Relaxed structures from a DFT study of these cases:
- cleavage on the (100) plane of PtAl2 (Fm-3m); fluorite-type structure
- the (100) surface of PtAl2 (Fm-3m); fluorite-type structure

They can include metastable forms, forms that only their symmetry keeps from distorting, and reference structures, such as a clean host or a free molecule. Many lattices were held, and may come from another functional. Learned potentials proposed many of the starting structures, and made any amorphous part.

The crystal (PtAl2), relaxed in r2SCAN with the lattice free:
{"group": "Fm-3m", "cell": {"a": 5.899}, "sites": [["Al", "8c", 0.25, 0.25, 0.25], ["Pt", "4a", 0, 0, 0]]}

A slab (12 Al and 6 Pt atoms), relaxed in r2SCAN with the first 4 atoms held:
18
Lattice="4.1712 0 0 0 4.1712 0 0 0 30.2" pbc="T T F"
Pt 2.086 2.086 13.624
Al 2.086 0 15.098
Al 0 2.086 15.098
Pt 0 0 16.573
Al 2.086 0 6.514
Pt 2.086 2.086 7.742
Al 0 2.086 9.11
Al 2.086 0 9.293
Pt 0 0 10.661
Al 0 2.086 12.134
Al 2.086 0 12.16
Al 0 2.086 18.037
Al 2.086 0 18.062
Pt 2.086 2.086 19.536
Al 0 2.086 20.904
Al 2.086 0 21.086
Pt 0 0 22.455
Al 0 2.086 23.683

A slab (12 Al and 6 Pt atoms), relaxed in r2SCAN with the first 4 atoms held:
18
Lattice="4.1712 0 0 0 4.1712 0 0 0 30.2" pbc="T T F"
Pt 2.084 2.086 13.623
Al 2.084 0.001 15.098
Al 4.169 2.086 15.098
Pt 4.169 0.001 16.573
Al 4.169 0.001 7.409
Pt 2.084 2.086 7.786
Al 2.084 0.001 9.248
Al 4.169 2.086 9.248
Pt 4.169 0.001 10.64
Al 2.084 0.001 12.148
Al 4.169 2.086 12.148
Al 2.084 0.001 18.048
Al 4.169 2.086 18.048
Pt 2.084 2.086 19.555
Al 2.084 0.001 20.948
Al 4.169 2.086 20.948
Pt 4.169 0.001 22.41
Al 2.084 2.086 22.787

A slab (12 Al and 6 Pt atoms), relaxed in r2SCAN with the first 6 atoms held:
18
Lattice="4.1712 0 0 0 4.1712 0 0 0 28.7" pbc="T T F"
Al 2.086 0 12.149
Al 0 2.086 12.149
Pt 2.086 2.086 13.624
Al 2.086 0 15.098
Al 0 2.086 15.098
Pt 0 0 16.573
Al 2.14 0 6.33
Al 0.01 2.092 6.33
Pt 2.089 2.085 7.618
Al 0.004 2.085 9.189
Al 2.084 4.17 9.188
Pt 0 0 10.672
Al 0.002 2.087 18.049
Al 2.086 0 18.05
Pt 2.088 2.085 19.537
Al 0.003 2.082 20.985
Al 2.089 4.169 20.986
Pt 0.005 4.167 22.294

The crystal (PtAl2), relaxed in PBEsol with the lattice free:
{"group": "Fm-3m", "cell": {"a": 5.896}, "sites": [["Al", "8c", 0.25, 0.25, 0.25], ["Pt", "4a", 0, 0, 0]]}

The crystal (PtAl2), relaxed in RPBE with the lattice free:
{"group": "Fm-3m", "cell": {"a": 5.977}, "sites": [["Al", "8c", 0.25, 0.25, 0.25], ["Pt", "4a", 0, 0, 0]]}

A slab (24 Al and 12 Pt atoms), relaxed in r2SCAN with the first 12 atoms held:
36
Lattice="4.1712 0 0 0 8.3424 0 0 0 28.7" pbc="T T F"
Al 2.086 0 12.149
Al 0 2.086 12.149
Al 2.086 4.171 12.149
Al 0 6.257 12.149
Pt 2.086 2.086 13.624
Pt 2.086 6.257 13.624
Al 2.086 0 15.098
Al 0 2.086 15.098
Al 2.086 4.171 15.098
Al 0 6.257 15.098
Pt 0 0 16.573
Pt 0 4.171 16.573
Al 2.086 0 6.366
Al 0 2.086 6.364
Al 2.086 4.171 6.366
Al 0 6.257 6.364
Pt 2.086 2.086 7.67
Pt 2.086 6.257 7.67
Al 2.086 0 9.229
Al 0 2.086 9.217
Al 2.086 4.171 9.229
Al 0 6.257 9.217
Pt 0 0 10.694
Pt 0 4.171 10.694
Al 2.086 0 18.047
Al 0 2.086 18.047
Al 2.086 4.171 18.047
Al 0 6.257 18.047
Pt 2.086 2.086 19.544
Pt 2.086 6.257 19.544
Al 2.086 0 20.974
Al 0 2.086 20.973
Al 2.086 4.171 20.974
Al 0 6.257 20.973
Pt 0 0 22.292
Pt 0 4.171 22.292

A slab (24 Al and 12 Pt atoms), relaxed in r2SCAN with the first 8 atoms held:
36
Lattice="4.1712 0 0 0 8.3424 0 0 0 30.2" pbc="T T F"
Pt 2.084 2.086 13.624
Pt 2.084 6.257 13.624
Al 2.084 0 15.098
Al 4.169 2.086 15.098
Al 2.084 4.171 15.098
Al 4.169 6.257 15.098
Pt 4.169 0 16.573
Pt 4.169 4.171 16.573
Al 4.169 5.543 6.632
Al 4.169 2.853 6.655
Al 4.169 0.022 7.337
Pt 2.084 6.54 7.65
Pt 2.084 1.846 7.664
Al 2.084 4.196 8.902
Al 4.169 2.08 9.294
Al 4.169 6.288 9.283
Al 2.084 0.012 9.37
Pt 4.169 4.185 10.56
Pt 4.169 0.01 10.743
Al 2.084 4.175 12.057
Al 2.084 0.003 12.212
Al 4.169 2.141 12.155
Al 4.169 6.223 12.16
Al 4.169 6.258 17.979
Al 2.084 0.014 18.067
Al 4.169 2.079 18.121
Al 2.084 4.136 18.065
Pt 2.084 6.246 19.476
Pt 2.084 2.075 19.608
Al 4.169 6.239 20.746
Al 2.084 0.043 21.039
Al 2.084 4.102 21.044
Al 4.169 2.072 21.245
Pt 4.169 4.491 22.387
Pt 4.169 7.995 22.382
Al 2.084 6.237 22.809

A slab (24 Al and 12 Pt atoms), relaxed in r2SCAN with the first 12 atoms held:
36
Lattice="4.1712 -4.1712 0 4.1712 4.1712 0 0 0 28.7" pbc="T T F"
Al 4.171 -2.086 12.149
Al 2.086 0 12.149
Al 6.257 0 12.149
Al 4.171 2.086 12.149
Pt 2.086 -2.086 13.624
Pt 2.086 2.086 13.624
Al 4.171 -2.086 15.098
Al 2.086 0 15.098
Al 6.257 0 15.098
Al 4.171 2.086 15.098
Pt 0 0 16.573
Pt 4.171 0 16.573
Al 4.171 -2.086 6.33
Al 2.086 0 6.33
Al 6.257 0 6.33
Al 4.171 2.086 6.33
Pt 2.086 -2.086 7.646
Pt 2.086 2.086 7.646
Al 4.171 -2.086 9.215
Al 2.086 0 9.215
Al 6.257 0 9.215
Al 4.171 2.086 9.215
Pt 0 0 10.684
Pt 4.171 0 10.684
Al 4.171 -2.086 18.057
Al 2.086 0 18.057
Al 6.257 0 18.057
Al 4.171 2.086 18.057
Pt 2.086 -2.086 19.542
Pt 2.086 2.086 19.542
Al 4.171 -2.086 20.974
Al 2.086 0 20.974
Al 6.257 0 20.974
Al 4.171 2.086 20.974
Pt 0 0 22.288
Pt 4.171 0 22.288

A slab (24 Al and 12 Pt atoms), relaxed in r2SCAN with the first 12 atoms held:
36
Lattice="4.1712 -4.1712 0 4.1712 4.1712 0 0 0 28.7" pbc="T T F"
Al 4.171 -2.084 12.149
Al 2.085 0.001 12.149
Al 6.256 0.001 12.149
Al 4.171 2.087 12.149
Pt 2.085 -2.084 13.624
Pt 6.256 -2.084 13.624
Al 4.171 -2.084 15.098
Al 2.085 0.001 15.098
Al 6.256 0.001 15.098
Al 4.171 2.087 15.098
Pt 4.171 -4.17 16.573
Pt 4.171 0.001 16.573
Al 4.171 -1.392 6.462
Al 1.393 0.001 6.462
Al 6.948 0.001 6.462
Al 4.171 1.395 6.462
Pt 2.085 -2.084 7.616
Pt 6.256 -2.084 7.616
Al 4.171 -2.096 9.221
Al 2.097 0.001 9.221
Al 6.244 0.001 9.221
Al 4.171 2.099 9.221
Pt 4.171 -4.17 10.693
Pt 4.171 0.001 10.693
Al 4.171 -2.084 18.058
Al 2.085 0.001 18.058
Al 6.256 0.001 18.058
Al 4.171 2.087 18.058
Pt 2.085 -2.084 19.54
Pt 6.256 -2.084 19.54
Al 4.171 -2.084 20.969
Al 2.085 0.001 20.969
Al 6.256 0.001 20.969
Al 4.171 2.087 20.969
Pt 4.171 -4.17 22.284
Pt 4.171 0.001 22.284
